Relaxed structures: Fd-3m MgIn2S4(100) on Fd-3m Si(100)

1 cell of MgIn2S4(100) on 4 of Si(100), with [011] along [011]; the film is strained by +0.9% and +0.9% in the plane and −1.3% along its normal. The learned potential PET-MAD placed the film on the substrate, for up to three pairs of terminations. DFT then relaxed up to 6 Å on each side of the interface, with the rest of the substrate held and the rest of the film rigid, and the same atoms of each slab alone.

The interface (8 H, 14 In, 7 Mg, 28 S and 68 Si atoms), relaxed in r2SCAN+rVV10:
125
Lattice="7.6806 0 0 0 7.6806 0 0 0 57.6" pbc="T T F"
H 1.923 1.66 7.167
H 5.763 1.66 7.167
H 1.923 5.5 7.167
H 5.763 5.5 7.167
H 1.915 3.691 8.317
H 5.755 3.691 8.317
H 1.915 7.531 8.317
H 5.755 7.531 8.317
Si 1.92 2.223 8.541
Si 5.76 2.223 8.541
Si 1.92 6.063 8.541
Si 5.76 6.063 8.541
Si 3.839 1.895 9.832
Si 7.679 1.895 9.832
Si 3.839 5.736 9.832
Si 7.679 5.736 9.832
Si 0 3.818 11.188
Si 3.841 3.818 11.188
Si 0 7.658 11.188
Si 3.841 7.658 11.188
Si 1.92 0.002 12.545
Si 5.76 0.002 12.545
Si 1.92 3.842 12.545
Si 5.76 3.842 12.545
Si 1.92 1.92 13.899
Si 5.76 1.92 13.899
Si 1.92 5.76 13.899
Si 5.76 5.76 13.899
Si 0 1.92 15.257
Si 3.84 1.92 15.257
Si 0 5.76 15.257
Si 3.84 5.76 15.257
Si 0 0 16.615
Si 3.84 0 16.615
Si 0 3.84 16.615
Si 3.84 3.84 16.615
Si 1.92 0 17.972
Si 5.76 0 17.972
Si 1.92 3.84 17.972
Si 5.76 3.84 17.972
Si 1.92 1.92 19.33
Si 5.76 1.92 19.33
Si 1.92 5.76 19.33
Si 5.76 5.76 19.33
Si 0 1.92 20.688
Si 3.84 1.92 20.688
Si 0 5.76 20.688
Si 3.84 5.76 20.688
Si 0 0 22.046
Si 3.84 0 22.046
Si 0 3.84 22.046
Si 3.84 3.84 22.046
Si 1.92 0 23.403
Si 5.76 0 23.403
Si 1.92 3.84 23.403
Si 5.76 3.84 23.403
Si 1.92 1.92 24.761
Si 5.76 1.92 24.761
Si 1.92 5.76 24.761
Si 5.76 5.76 24.761
Si 3.843 1.92 26.069
Si 0.014 5.755 26.068
Si 7.676 1.917 26.178
Si 3.826 5.76 26.187
Si 3.813 0.089 27.494
Si 3.849 3.751 27.496
Si -0.001 3.918 27.488
Si 0.037 7.593 27.484
Si 5.768 7.631 28.782
Si 1.919 0.029 28.936
Si 1.915 3.779 28.85
Si 5.771 3.843 28.882
Si 6.402 1.872 30.012
Si 2.572 5.723 30.044
Si 5.04 5.76 30.108
Si 1.188 1.931 30.23
S 5.064 1.63 31.654
S 1.31 5.394 31.76
In 5.462 6.804 32.408
In 1.624 2.838 32.678
Mg 5.484 2.303 33.967
S 7.219 7.61 34.015
S 3.486 3.778 34.084
S 7.409 3.777 34.102
S 3.648 7.576 34.052
In 1.635 6.075 34.207
Mg 5.444 7.228 35.675
S 1.596 1.701 36.605
S 5.437 1.764 36.686
In 3.393 3.469 36.692
In 7.48 3.471 36.696
S 1.593 5.433 36.661
S 5.436 5.175 36.829
Mg 1.596 7.431 38.059
S 3.639 3.599 39.337
S 7.232 3.574 39.339
In 5.437 1.668 39.386
In 5.436 5.505 39.387
S 3.641 7.441 39.437
S 7.23 7.414 39.434
Mg 1.597 3.592 40.717
S 5.452 1.546 41.996
S 5.421 5.636 41.994
In 3.516 7.434 42.045
In 7.354 7.429 42.043
S 1.609 1.544 42.092
S 1.583 5.637 42.094
Mg 5.437 3.591 43.373
S 3.307 3.64 44.53
In 1.532 1.7 44.702
In 1.491 5.535 44.712
S 3.328 7.407 44.655
S 7.443 7.448 44.652
S 7.425 3.621 44.884
Mg 5.399 7.214 45.975
In 3.578 3.675 47.003
S 5.338 1.733 47.16
S 1.712 1.879 47.275
S 1.625 5.412 47.387
In 7.287 3.623 47.6
S 5.324 5.364 47.593
Mg 2.607 7.5 48.353
In 5.388 1.518 49.684
S 7.204 2.987 50.034
S 3.617 0.22 50.461

The strained slab of Fd-3m MgIn2S4(100) alone (14 In, 7 Mg and 28 S atoms), relaxed in r2SCAN+rVV10:
49
Lattice="7.6806 0 0 0 7.6806 0 0 0 33.6" pbc="T T F"
S 5.897 1.569 7.04
S 1.011 5.695 7.472
In 7.219 7.498 7.796
Mg 5.521 2.658 9.104
In 1.627 5.585 9.906
S 3.37 7.535 9.934
S 3.428 3.566 10.117
S 7.567 3.488 10.227
S 7.417 7.528 10.335
In 1.681 1.611 10.484
Mg 5.23 7.471 11.535
S 1.633 5.446 12.635
In 3.547 3.694 12.793
In 7.392 3.658 12.806
S 5.423 1.858 12.862
S 5.46 5.427 12.86
S 1.647 1.877 12.963
Mg 1.602 7.438 14.145
S 3.645 3.607 15.423
S 7.238 3.581 15.425
In 5.443 1.675 15.473
In 5.442 5.513 15.473
S 3.647 7.449 15.524
S 7.236 7.421 15.521
Mg 1.602 3.599 16.803
S 5.458 1.553 18.082
S 5.427 5.644 18.08
In 3.522 7.441 18.131
In 7.36 7.437 18.129
S 1.615 1.551 18.178
S 1.589 5.645 18.18
Mg 5.442 3.598 19.46
S 3.313 3.647 20.616
S 3.334 7.415 20.741
S 7.449 7.456 20.738
In 1.538 1.708 20.789
In 1.497 5.543 20.799
S 7.431 3.629 20.97
Mg 5.405 7.221 22.061
In 3.584 3.683 23.089
S 5.344 1.741 23.246
S 1.718 1.886 23.361
S 1.631 5.42 23.473
In 7.293 3.63 23.687
S 5.33 5.372 23.679
Mg 2.613 7.508 24.439
In 5.394 1.526 25.77
S 7.21 2.994 26.12
S 3.623 0.227 26.548
